Relaxed surfaces of AgGa5Se8 (P-42m)

Miller indices refer to the conventional cell with roughly a = 5.6 Å, c = 11.8 Å. A slab's termination, or an adsorbate's site, needn't be the most stable one. Unless it was free, the lattice is the bulk crystal's, which may come from another functional.

A (001) slab with Ga5Se8 beyond the crystal's formula (1 Ag, 10 Ga and 16 Se atoms), relaxed in r2SCAN+rVV10:
27
Lattice="5.4485 0 0 0 5.4485 0 0 0 34.3533" pbc="T T F"
Se 4.109 1.34 7.175
Se 1.34 4.109 7.175
Ga 2.724 0 8.565
Ga 0 2.724 8.565
Se 1.275 1.275 10.133
Se 4.174 4.174 10.133
Ga 2.724 2.724 11.39
Se 4.185 1.264 12.689
Se 1.264 4.185 12.689
Ga 2.724 0 14.22
Ga 0 2.724 14.22
Se 1.483 1.483 15.627
Se 3.966 3.966 15.627
Ag 0 0 17.177
Se 3.966 1.483 18.727
Se 1.483 3.966 18.727
Ga 2.724 0 20.133
Ga 0 2.724 20.133
Se 1.264 1.264 21.664
Se 4.185 4.185 21.664
Ga 2.724 2.724 22.963
Se 4.174 1.275 24.221
Se 1.275 4.174 24.221
Ga 2.724 0 25.789
Ga 0 2.724 25.789
Se 1.34 1.34 27.179
Se 4.109 4.109 27.179

A (001) slab with AgGa3Se10 beyond the crystal's formula (4 Ag, 18 Ga and 34 Se atoms), relaxed in r2SCAN+rVV10:
56
Lattice="7.7053 0 0 0 7.7053 0 0 0 40.015" pbc="T T F"
Se 0.031 7.678 8.591
Se 3.888 1.922 9.673
Se 3.888 5.728 9.674
Se 0.034 1.925 9.908
Se 0.034 5.725 9.906
Ga 2.149 1.883 11.277
Ga 5.626 1.884 11.277
Ga 2.147 5.765 11.276
Ga 5.628 5.765 11.277
Se 1.758 3.824 12.665
Se 6.014 3.824 12.668
Se 2.183 7.676 12.75
Se 5.591 7.677 12.75
Ag 3.885 3.817 14.163
Ag 0.035 7.668 14.169
Se 3.886 1.744 15.794
Se 0.033 2.047 15.792
Se 0.033 5.59 15.793
Se 3.886 5.894 15.793
Ga 1.959 1.895 17.186
Ga 5.813 1.895 17.186
Ga 1.959 5.744 17.186
Ga 5.812 5.744 17.186
Se 2.097 3.819 18.735
Se 5.675 3.819 18.735
Se 1.822 7.672 18.731
Se 5.95 7.672 18.731
Ga 0.033 3.819 20.009
Ga 3.886 7.672 20.006
Se 0.033 1.756 21.284
Se 3.886 2.03 21.28
Se 3.886 5.609 21.28
Se 0.033 5.883 21.284
Ga 1.962 1.893 22.829
Ga 5.811 1.892 22.829
Ga 1.962 5.746 22.829
Ga 5.81 5.747 22.829
Se 1.811 3.82 24.222
Se 5.961 3.82 24.221
Se 2.115 7.672 24.222
Se 5.659 7.672 24.223
Ag 0.037 7.671 25.846
Ag 3.888 3.821 25.852
Se 3.882 1.692 27.347
Se 0.029 2.114 27.265
Se 0.029 5.523 27.265
Se 3.882 5.948 27.35
Ga 1.941 2.078 28.738
Ga 5.822 2.079 28.738
Ga 1.94 5.558 28.739
Ga 5.822 5.557 28.738
Se 1.981 7.671 30.11
Se 5.781 7.671 30.107
Se 1.977 3.818 30.341
Se 5.784 3.818 30.342
Se 0.027 7.674 31.424

A (001) slab with Ga10Se18 beyond the crystal's formula (2 Ag, 20 Ga and 34 Se atoms, net moment 2 μB), relaxed in r2SCAN+rVV10:
56
Lattice="5.4485 0 0 0 10.897 0 0 0 40.5846" pbc="T T F"
Se 2.771 8.171 9.423
Se 1.381 1.37 10.286
Se 4.162 4.081 10.286
Se 1.101 6.487 10.294
Se 4.442 9.86 10.294
Ga 2.789 0.117 11.682
Ga 0.046 2.724 11.7
Ga 2.753 5.332 11.683
Ga 0.046 8.173 11.665
Se 4.155 6.754 13.162
Se 1.386 9.592 13.161
Se 4.232 1.29 13.286
Se 1.309 4.159 13.286
Ga 2.77 8.173 14.54
Ga 2.771 2.724 14.555
Se 1.31 1.252 15.809
Se 4.232 4.197 15.809
Se 1.299 6.715 15.794
Se 4.242 9.631 15.794
Ga 0.047 2.725 17.349
Ga 2.766 5.454 17.349
Ga 2.776 10.892 17.349
Ga 0.046 8.173 17.35
Se 4.014 1.48 18.738
Se 1.527 3.969 18.738
Se 4.01 6.934 18.739
Se 1.532 9.412 18.739
Ag 0.051 0 20.292
Ag 0.04 5.449 20.292
Se 1.532 1.485 21.846
Se 4.01 3.963 21.846
Se 1.527 6.928 21.847
Se 4.014 9.417 21.847
Ga 2.776 0.005 23.236
Ga 0.046 2.724 23.234
Ga 2.766 5.443 23.236
Ga 0.047 8.172 23.236
Se 4.242 1.266 24.79
Se 1.299 4.182 24.79
Se 4.232 6.7 24.776
Se 1.31 9.645 24.776
Ga 2.77 2.724 26.045
Ga 2.771 8.173 26.03
Se 1.309 6.738 27.298
Se 4.232 9.607 27.299
Se 1.386 1.305 27.423
Se 4.155 4.143 27.423
Ga 0.046 2.724 28.919
Ga 2.753 5.565 28.901
Ga 0.046 8.173 28.885
Ga 2.789 10.78 28.902
Se 4.442 1.037 30.29
Se 1.101 4.41 30.291
Se 4.162 6.816 30.298
Se 1.381 9.527 30.299
Se 2.771 2.726 31.162

A (321) slab (7 Ag, 35 Ga and 56 Se atoms), relaxed in r2SCAN+rVV10 with the first 35 atoms held:
98
Lattice="13.8714 0 0 3.1709 16.4748 0 0 0 24.8458" pbc="T T F"
Ga 3.93 11.562 10.719
Ga 10.972 11.631 10.703
Se 4.73 2.784 10.849
Se 11.413 2.654 10.881
Ga 6.936 1.802 11.085
Ag 13.871 1.802 11.085
Se 3.714 9.202 11.43
Se 10.887 9.363 11.421
Ga 6.07 8.448 11.468
Ga 13.112 8.516 11.452
Se 3.039 15.742 11.695
Se 10.195 15.92 11.652
Se 13.027 6.169 11.844
Se 5.854 6.022 11.909
Ga 8.21 5.333 12.217
Ga 1.381 5.402 12.201
Se 12.181 13.029 12.348
Se 4.993 12.899 12.379
Ag 7.451 12.047 12.584
Ga 14.387 12.047 12.584
Se 7.994 2.972 12.928
Se 1.295 3.133 12.919
Ga 10.351 2.218 12.967
Ga 3.521 2.287 12.95
Se 7.319 9.513 13.193
Se 14.475 9.69 13.151
Se 6.606 16.415 13.342
Se 13.305 16.268 13.407
Ga 8.832 15.647 13.699
Ga 15.662 15.578 13.716
Se 2.59 6.8 13.846
Se 9.273 6.669 13.877
Ga 4.796 5.818 14.082
Ag 11.731 5.818 14.082
Se 8.746 13.378 14.417
Se 10.988 8.032 6.968
Se 3.73 7.957 7.408
Se 11.961 0.939 7.49
Se 13.415 5.095 7.514
Se 6.313 5.129 7.6
Se 16.018 15.164 7.748
Se 10.168 15.252 7.787
Ga 12.84 7.325 8.005
Ga 5.82 7.336 8.236
Se 12.227 11.801 8.641
Se 4.859 11.866 8.636
Ga 11.964 14.069 8.607
Se 1.392 2.049 8.718
Ag 4.391 14.329 8.667
Se 8.067 2.048 8.911
Ga 1.243 4.401 8.856
Ga 8.063 4.472 8.946
Ga 10.459 1.128 9.325
Ag 9.926 8.309 9.253
Se 14.266 8.877 9.271
Se 6.741 15.454 9.299
Se 7.181 8.836 9.396
Ga 2.682 8.055 9.509
Ga 3.363 1.211 9.664
Ga 9.001 14.709 9.803
Ga 15.555 14.646 10.07
Se 2.761 5.632 10.201
Se 13.232 15.394 10.196
Se 9.497 5.706 10.264
Se 8.735 12.387 10.31
Se 15.416 12.218 10.424
Ga 3.901 12.428 14.398
Se 15.438 13.216 14.436
Ga 11.102 12.682 14.523
Se 11.618 3.242 14.718
Se 4.823 3.467 14.731
Se 3.605 10.003 14.693
Se 10.88 10.303 14.91
Ga 5.913 9.447 15.1
Se 6.775 0.554 15.336
Ga 13.146 9.528 15.334
Se 13.617 0 15.587
Ga 7.991 5.893 15.628
Ga 12.116 16.011 15.575
Ag 5.416 15.756 15.675
Se 13.044 7.206 15.931
Se 5.871 7.017 15.961
Ga 1.439 6.385 16.055
Ag 8.797 11.051 16.154
Ga 9.968 2.807 16.317
Se 12.225 13.78 16.298
Ga 3.047 2.899 16.372
Se 5.156 13.114 16.355
Ga 2.294 9.535 16.682
Se 1.18 4.15 16.829
Se 14.312 10.862 16.941
Se 6.406 11.027 16.921
Se 8.274 4.211 17.164
Ga 15.296 15.172 17.319
Ga 8.627 15.621 17.26
Se 9.98 0.75 17.411
Se 3.443 0.908 17.45
Se 2.791 7.536 17.681

A (321) slab (7 Ag, 35 Ga and 56 Se atoms), relaxed in r2SCAN+rVV10 with the first 40 atoms held:
98
Lattice="13.8714 0 0 3.1709 16.4748 0 0 0 25.4909" pbc="T T F"
Ga 6.07 8.448 10.816
Ga 13.112 8.516 10.799
Se 3.714 9.202 10.777
Se 10.887 9.363 10.768
Se 3.039 15.742 11.042
Se 10.195 15.92 11
Se 13.027 6.169 11.191
Se 5.854 6.022 11.256
Ga 1.381 5.402 11.548
Ga 8.21 5.333 11.565
Se 4.993 12.899 11.726
Se 12.181 13.029 11.695
Ag 7.451 12.047 11.931
Ga 14.387 12.047 11.931
Ga 10.351 2.218 12.314
Ga 3.521 2.287 12.298
Se 7.994 2.972 12.275
Se 1.295 3.133 12.267
Se 7.319 9.513 12.541
Se 14.475 9.69 12.498
Se 6.606 16.415 12.69
Se 13.305 16.268 12.755
Ga 8.832 15.647 13.047
Ga 15.662 15.578 13.063
Se 9.273 6.669 13.225
Se 2.59 6.8 13.193
Ga 4.796 5.818 13.43
Ag 11.731 5.818 13.43
Ga 3.93 12.463 13.812
Ga 10.972 12.532 13.796
Se 15.445 13.218 13.774
Se 8.746 13.378 13.765
Se 11.599 3.283 14.039
Se 4.884 3.46 13.997
Se 10.887 10.185 14.188
Se 3.714 10.038 14.253
Ga 13.112 9.417 14.545
Ga 6.07 9.348 14.562
Se 13.553 0.44 14.723
Se 6.87 0.57 14.692
Se 3.139 14.277 7.147
Se 10.023 15.257 7.167
Se 1.433 2.18 7.825
Ga 11.932 14.202 7.877
Se 12.424 11.966 8.025
Se 5.268 11.137 8.081
Ag 5.365 13.661 8.092
Ga 7.122 5.015 8.211
Se 7.941 2.169 8.345
Se 13.839 15.628 8.315
Se 6.648 8.969 8.554
Se 14.204 8.937 8.695
Ga 3.101 1.156 8.868
Ga 9.982 1.272 9.081
Ga 16.017 14.508 9.204
Ga 8.958 14.667 9.193
Ga 2.222 7.868 9.435
Se 6.706 15.389 9.362
Se 2.642 5.612 9.507
Se 9.238 5.742 9.486
Ag 8.949 8.325 9.459
Se 8.794 12.337 9.663
Se 15.482 12.186 9.776
Ga 11.05 11.594 9.939
Ag 0.369 1.722 10.129
Se 4.637 2.716 10.149
Ga 3.962 11.481 10.081
Se 11.501 2.593 10.269
Ga 6.842 1.771 10.421
Ga 12.204 15.974 14.905
Ag 5.396 16.03 15.002
Ga 8.167 6.437 15.292
Se 5.768 6.938 15.284
Se 13.017 7.165 15.337
Ga 1.485 6.498 15.414
Ga 3.166 3.084 15.62
Ga 9.92 3.076 15.603
Se 5.155 13.475 15.624
Se 12.316 13.674 15.577
Se 1.284 4.186 16.215
Se 14.241 10.798 16.175
Ga 15.383 16.181 16.444
Ga 8.579 16.29 16.429
Ga 2.576 9.807 16.467
Se 7.281 10.04 16.527
Se 8.316 4.345 16.576
Ag 10.109 10.491 16.605
Se 10.033 0.815 16.725
Se 3.472 1.079 16.896
Se 8.682 8.128 16.988
Se 2.634 7.573 17.169
Ga 3.43 13.078 17.189
Ga 10.668 13.176 17.311
Se 8.905 14.608 17.949
Se 15.629 14.543 18.013
Ga 13.071 9.41 18.158
Se 3.482 11.077 18.298
Se 11.111 11.46 18.744

A (210) slab (5 Ag, 25 Ga and 40 Se atoms), relaxed in r2SCAN+rVV10 with the first 28 atoms held:
70
Lattice="11.5345 0 0 0 12.1832 0 0 0 27.3515" pbc="T T F"
Se 9.977 10.409 11.305
Se 7.04 4.132 11.42
Se 1.558 4.423 11.517
Se 4.494 10.312 11.596
Ga 2.947 0 12.073
Ga 8.587 0 12.073
Ga 5.767 6.092 12.073
Se 4.494 1.871 12.551
Se 1.558 7.76 12.629
Se 7.04 8.051 12.726
Se 9.977 1.774 12.842
Ga 2.947 3.655 13.292
Ga 8.587 3.655 13.292
Ag 0 9.747 13.292
Se 9.977 5.535 13.742
Se 7.04 11.442 13.857
Se 4.494 5.439 14.033
Se 1.558 11.733 13.954
Ga 5.767 1.218 14.51
Ga 2.947 7.31 14.51
Ga 8.587 7.31 14.51
Se 4.494 9.181 14.987
Se 1.558 2.887 15.066
Se 7.04 3.178 15.163
Se 9.977 9.084 15.278
Ag 0 4.873 15.728
Ga 2.947 10.965 15.728
Ga 8.587 10.965 15.728
Se 1.701 5.34 7.666
Se 4.625 11.621 7.664
Ga 2.868 7.285 8.107
Ga 9.282 0.473 8.648
Se 9.897 3.193 8.634
Se 4.563 3.109 8.756
Se 7.079 9.04 8.849
Ga 3.511 1.055 8.876
Se 1.905 9.268 8.851
Ag 0.285 7.169 8.993
Ga 5.885 10.938 9.569
Ga 2.982 4.557 9.674
Ga 8.916 4.74 9.988
Se 1.595 0.465 10.132
Se 4.426 6.679 10.056
Se 7.138 0.706 10.284
Se 9.884 6.804 10.462
Ag 11.397 2.492 10.709
Ga 8.393 8.688 10.747
Ga 2.982 8.594 10.96
Se 10.006 0.624 16.215
Se 7.103 6.542 16.289
Se 4.579 0.494 16.448
Se 1.534 6.927 16.387
Ga 2.818 2.111 16.914
Ga 8.547 2.359 17.02
Ga 5.816 8.489 16.988
Se 10.006 4.092 17.742
Se 7.17 10.376 17.676
Se 1.656 10.736 17.711
Ga 3.335 6.262 17.756
Ga 8.616 5.986 18.256
Se 3.724 3.974 18.357
Se 1.636 0.808 18.552
Ag 10.424 12.106 18.626
Se 6.994 1.675 18.7
Se 4.42 7.976 18.834
Se 10.181 7.624 18.884
Ga 6.131 3.784 18.957
Ga 9.051 9.621 19.171
Se 7.031 5.592 20.001
Se 9.56 11.147 20.75

A (001) slab (4 Ag, 20 Ga and 32 Se atoms), relaxed in r2SCAN+rVV10 with the first 30 atoms held:
56
Lattice="5.4485 0 0 0 10.897 0 0 0 37.4689" pbc="T T F"
Ga 2.724 2.724 12.967
Ga 2.724 8.173 12.967
Se 1.264 1.264 14.24
Se 4.185 4.185 14.24
Se 1.264 6.712 14.24
Se 4.185 9.633 14.24
Ga 2.724 0 15.787
Ga 0 2.724 15.787
Ga 2.724 5.449 15.787
Ga 0 8.173 15.787
Se 3.968 1.481 17.177
Se 1.481 3.968 17.177
Se 3.968 6.929 17.177
Se 1.481 9.416 17.177
Ag 0 0 18.734
Ag 0 5.449 18.734
Se 1.481 1.481 20.292
Se 3.968 3.968 20.292
Se 1.481 6.929 20.292
Se 3.968 9.416 20.292
Ga 2.724 0 21.682
Ga 0 2.724 21.682
Ga 2.724 5.449 21.682
Ga 0 8.173 21.682
Se 4.185 1.264 23.229
Se 1.264 4.185 23.229
Se 4.185 6.712 23.229
Se 1.264 9.633 23.229
Ga 2.724 2.724 24.502
Ga 2.724 8.173 24.502
Ag 0 0 8.275
Se 4.134 4.15 8.722
Se 1.314 6.747 8.722
Se 1.674 1.678 8.766
Se 3.774 9.219 8.766
Ga 5.445 2.83 10.142
Ga 2.724 5.449 10.105
Ga 0.003 8.067 10.142
Ga 2.724 0 10.168
Se 4.217 1.276 11.674
Se 1.292 4.203 11.72
Se 4.157 6.694 11.72
Se 1.231 9.621 11.674
Se 1.292 1.246 25.749
Se 4.157 9.651 25.749
Se 4.217 4.172 25.795
Se 1.231 6.725 25.795
Ga 5.445 2.618 27.327
Ga 2.724 5.449 27.301
Ga 0.003 8.279 27.327
Ga 2.724 0 27.364
Se 4.134 1.299 28.747
Se 1.674 3.771 28.703
Se 3.774 7.126 28.703
Se 1.314 9.598 28.747
Ag 0 5.449 29.193
